Relaxed structures from a DFT study of SiN(C(CH3)(NCH3))(CH3) adsorbed on Ru(10-11)

They can include metastable forms and reference structures, such as a clean host or a free molecule. Learned potentials proposed many of the starting structures, and made any amorphous part.

A slab (C4H9N2Ru56Si), relaxed in rev-vdW-DF2 with the first 28 atoms held:
72
Lattice="9.7555 0 0 -4.8777 9.4871 0 0 0 25" pbc="T T F"
Ru 3.493 0 6
Ru 8.371 1.355 6
Ru 3.493 2.711 6
Ru -1.385 4.066 6
Ru 3.493 5.421 6
Ru -1.385 6.777 6
Ru 3.493 8.132 6
Ru 0.866 0 6.343
Ru 5.743 1.355 6.343
Ru 0.866 2.711 6.343
Ru 5.744 4.066 6.343
Ru 0.866 5.421 6.343
Ru 5.744 6.777 6.343
Ru 0.866 8.132 6.343
Ru 7.241 0 8.058
Ru 2.363 1.355 8.058
Ru 7.241 2.711 8.058
Ru 2.363 4.066 8.058
Ru -2.515 5.421 8.058
Ru 2.363 6.777 8.058
Ru -2.515 8.132 8.058
Ru 4.614 0 8.401
Ru -0.264 1.355 8.401
Ru 4.614 2.711 8.401
Ru -0.264 4.066 8.401
Ru 4.614 5.421 8.401
Ru -0.264 6.777 8.401
Ru 4.614 8.132 8.401
Ru 6.084 1.373 10.129
Ru 6.098 4.062 10.102
Ru 6.094 6.781 10.148
Ru -3.643 9.485 10.117
Ru 1.242 2.711 10.188
Ru 1.243 5.436 10.159
Ru 1.216 8.14 10.152
Ru 8.341 0.018 10.488
Ru 3.468 1.357 10.479
Ru -1.393 2.718 10.502
Ru 3.476 4.081 10.465
Ru -1.387 5.403 10.498
Ru 3.467 6.797 10.48
Ru -1.405 8.131 10.48
Ru 4.985 0.018 12.144
Ru 5.018 2.709 12.118
Ru 5.026 5.439 12.113
Ru 0.125 6.806 12.135
Ru 5.002 8.124 12.134
Ru 0.149 1.325 12.168
Ru 0.163 4.12 12.194
Ru -2.535 6.793 12.419
Ru 2.335 8.13 12.422
Ru -2.541 9.465 12.417
Ru 7.19 1.305 12.491
Ru 7.184 4.112 12.466
Ru 2.392 5.497 12.511
Ru 2.423 2.7 12.578
Si -1.061 2.701 13.733
N 2.652 4.146 14.121
N 0.286 3.806 14.353
C 1.628 3.24 14.468
H 4.547 4.947 14.575
C 3.799 4.282 15.032
H -1.004 5.294 15.097
H 0.725 5.735 15.128
H 4.287 3.316 15.239
C 0.009 4.915 15.29
H 1.027 1.522 15.587
H 2.783 1.771 15.575
C 1.815 2.286 15.627
H 3.457 4.735 15.979
H 0.078 4.555 16.331
H 1.748 2.809 16.599

A slab (C4H9N2Ru56Si), relaxed in rev-vdW-DF2 with the first 28 atoms held:
72
Lattice="9.7555 0 0 -4.8777 9.4871 0 0 0 25" pbc="T T F"
Ru 3.493 0 6
Ru 8.371 1.355 6
Ru 3.493 2.711 6
Ru -1.385 4.066 6
Ru 3.493 5.421 6
Ru -1.385 6.777 6
Ru 3.493 8.132 6
Ru 0.866 0 6.343
Ru 5.743 1.355 6.343
Ru 0.866 2.711 6.343
Ru 5.744 4.066 6.343
Ru 0.866 5.421 6.343
Ru 5.744 6.777 6.343
Ru 0.866 8.132 6.343
Ru 7.241 0 8.058
Ru 2.363 1.355 8.058
Ru 7.241 2.711 8.058
Ru 2.363 4.066 8.058
Ru -2.515 5.421 8.058
Ru 2.363 6.777 8.058
Ru -2.515 8.132 8.058
Ru 4.614 0 8.401
Ru -0.264 1.355 8.401
Ru 4.614 2.711 8.401
Ru -0.264 4.066 8.401
Ru 4.614 5.421 8.401
Ru -0.264 6.777 8.401
Ru 4.614 8.132 8.401
Ru 1.215 0.012 10.149
Ru 6.106 1.354 10.122
Ru 1.22 5.415 10.127
Ru 6.112 6.793 10.124
Ru 1.214 8.137 10.148
Ru 1.227 2.721 10.162
Ru 6.105 4.071 10.162
Ru 3.465 1.376 10.511
Ru -1.393 2.72 10.478
Ru 3.465 4.069 10.51
Ru -1.401 5.429 10.475
Ru 3.475 6.767 10.49
Ru -1.409 8.154 10.481
Ru 3.472 9.479 10.475
Ru 5.009 -0.001 12.141
Ru 0.088 1.353 12.142
Ru 0.13 4.08 12.143
Ru 0.108 6.789 12.142
Ru 5.003 8.14 12.132
Ru 5.059 2.693 12.173
Ru 5.061 5.454 12.179
Ru 7.215 1.347 12.417
Ru 7.271 4.071 12.436
Ru -2.521 6.799 12.427
Ru 2.333 8.144 12.421
Ru -2.535 9.454 12.412
Ru 2.298 5.517 12.463
Ru 2.321 2.637 12.636
Si 3.847 4.114 13.674
H 0.021 1.587 14.332
N 1.935 2.386 14.735
C 0.799 1.553 15.126
H 1.085 0.495 15.258
N 3.642 3.792 15.41
C 2.651 2.916 15.716
H 5.121 5.169 15.892
H 0.298 1.921 16.036
C 4.467 4.456 16.414
H 5.111 3.743 16.953
H 3.859 5.019 17.138
C 2.4 2.578 17.161
H 2.169 1.512 17.279
H 1.545 3.152 17.555
H 3.273 2.811 17.779

A slab (C4H9N2Ru56Si), relaxed in rev-vdW-DF2 with the first 28 atoms held:
72
Lattice="9.7555 0 0 -4.8777 9.4871 0 0 0 25" pbc="T T F"
Ru 3.493 0 6
Ru 8.371 1.355 6
Ru 3.493 2.711 6
Ru -1.385 4.066 6
Ru 3.493 5.421 6
Ru -1.385 6.777 6
Ru 3.493 8.132 6
Ru 0.866 0 6.343
Ru 5.743 1.355 6.343
Ru 0.866 2.711 6.343
Ru 5.744 4.066 6.343
Ru 0.866 5.421 6.343
Ru 5.744 6.777 6.343
Ru 0.866 8.132 6.343
Ru 7.241 0 8.058
Ru 2.363 1.355 8.058
Ru 7.241 2.711 8.058
Ru 2.363 4.066 8.058
Ru -2.515 5.421 8.058
Ru 2.363 6.777 8.058
Ru -2.515 8.132 8.058
Ru 4.614 0 8.401
Ru -0.264 1.355 8.401
Ru 4.614 2.711 8.401
Ru -0.264 4.066 8.401
Ru 4.614 5.421 8.401
Ru -0.264 6.777 8.401
Ru 4.614 8.132 8.401
Ru 1.236 0.023 10.149
Ru 6.093 1.359 10.146
Ru 6.117 4.065 10.123
Ru 1.209 5.436 10.117
Ru 1.209 8.124 10.116
Ru 1.221 2.718 10.15
Ru 6.108 6.779 10.166
Ru 3.478 1.377 10.474
Ru 8.354 2.702 10.483
Ru 3.466 4.083 10.491
Ru -1.399 5.42 10.47
Ru 3.485 6.786 10.505
Ru -1.422 8.137 10.478
Ru 3.491 9.464 10.506
Ru 5.004 0.007 12.129
Ru 0.13 1.395 12.145
Ru 5.01 2.708 12.133
Ru 0.119 4.082 12.14
Ru 0.123 6.775 12.136
Ru 5.055 5.39 12.163
Ru 5.011 8.188 12.227
Ru 7.214 1.363 12.413
Ru 2.347 2.705 12.419
Ru 7.23 4.069 12.42
Ru 2.313 5.355 12.5
Ru -2.49 6.803 12.504
Ru 2.286 8.181 12.458
Ru -2.468 9.482 12.491
Si 3.797 6.74 13.73
N -2.813 8.14 14.107
C -4.249 8.309 14.376
H 0.728 1.003 14.596
H -0.863 8.046 14.9
N 4.825 7.176 15.04
C 0.286 0.123 15.096
H 8.95 0.252 15.13
C -1.899 8.05 15.263
H -2.082 7.117 15.821
H -2.037 8.912 15.937
H 0.664 0.12 16.136
C 4.725 7.025 16.482
H 4.199 6.083 16.691
H 5.719 6.967 16.952
H 4.163 7.845 16.963

A slab (C4H9N2Ru56Si), relaxed in rev-vdW-DF2 with the first 28 atoms held:
72
Lattice="9.7555 0 0 -4.8777 9.4871 0 0 0 25" pbc="T T F"
Ru 3.493 0 6
Ru 8.371 1.355 6
Ru 3.493 2.711 6
Ru -1.385 4.066 6
Ru 3.493 5.421 6
Ru -1.385 6.777 6
Ru 3.493 8.132 6
Ru 0.866 0 6.343
Ru 5.743 1.355 6.343
Ru 0.866 2.711 6.343
Ru 5.744 4.066 6.343
Ru 0.866 5.421 6.343
Ru 5.744 6.777 6.343
Ru 0.866 8.132 6.343
Ru 7.241 0 8.058
Ru 2.363 1.355 8.058
Ru 7.241 2.711 8.058
Ru 2.363 4.066 8.058
Ru -2.515 5.421 8.058
Ru 2.363 6.777 8.058
Ru -2.515 8.132 8.058
Ru 4.614 0 8.401
Ru -0.264 1.355 8.401
Ru 4.614 2.711 8.401
Ru -0.264 4.066 8.401
Ru 4.614 5.421 8.401
Ru -0.264 6.777 8.401
Ru 4.614 8.132 8.401
Ru 1.209 0.017 10.133
Ru 1.212 2.716 10.101
Ru 1.2 5.42 10.1
Ru 1.241 8.12 10.121
Ru 6.105 1.364 10.166
Ru 6.095 4.079 10.163
Ru 6.093 6.782 10.152
Ru 8.354 0.012 10.476
Ru 3.466 1.365 10.512
Ru 8.348 2.721 10.476
Ru 3.464 4.061 10.511
Ru -1.427 5.44 10.47
Ru 3.481 6.756 10.497
Ru -1.417 8.154 10.485
Ru 0.161 1.387 12.133
Ru 0.142 4.07 12.118
Ru 0.155 6.772 12.125
Ru 5.007 8.151 12.138
Ru 5.065 2.737 12.197
Ru 4.977 5.415 12.225
Ru 0.185 9.457 12.166
Ru 7.3 1.359 12.442
Ru 7.291 4.099 12.441
Ru -2.526 6.77 12.42
Ru 2.364 8.145 12.414
Ru 2.314 5.466 12.506
Ru -2.564 9.435 12.49
Ru 2.365 2.781 12.578
Si 3.883 1.221 13.756
N 3.768 5.077 13.945
C 3.391 3.7 14.286
N 4.565 2.8 14.359
H 4.203 7.003 14.666
H 6.135 3.992 15.143
C 3.9 6.028 15.07
H 6.362 2.228 15.272
C 5.622 3.038 15.35
H 1.624 4.258 15.422
C 2.491 3.59 15.517
H 2.108 2.564 15.614
H 2.949 6.152 15.614
H 4.674 5.687 15.778
H 5.207 3.052 16.373
H 3.032 3.844 16.448
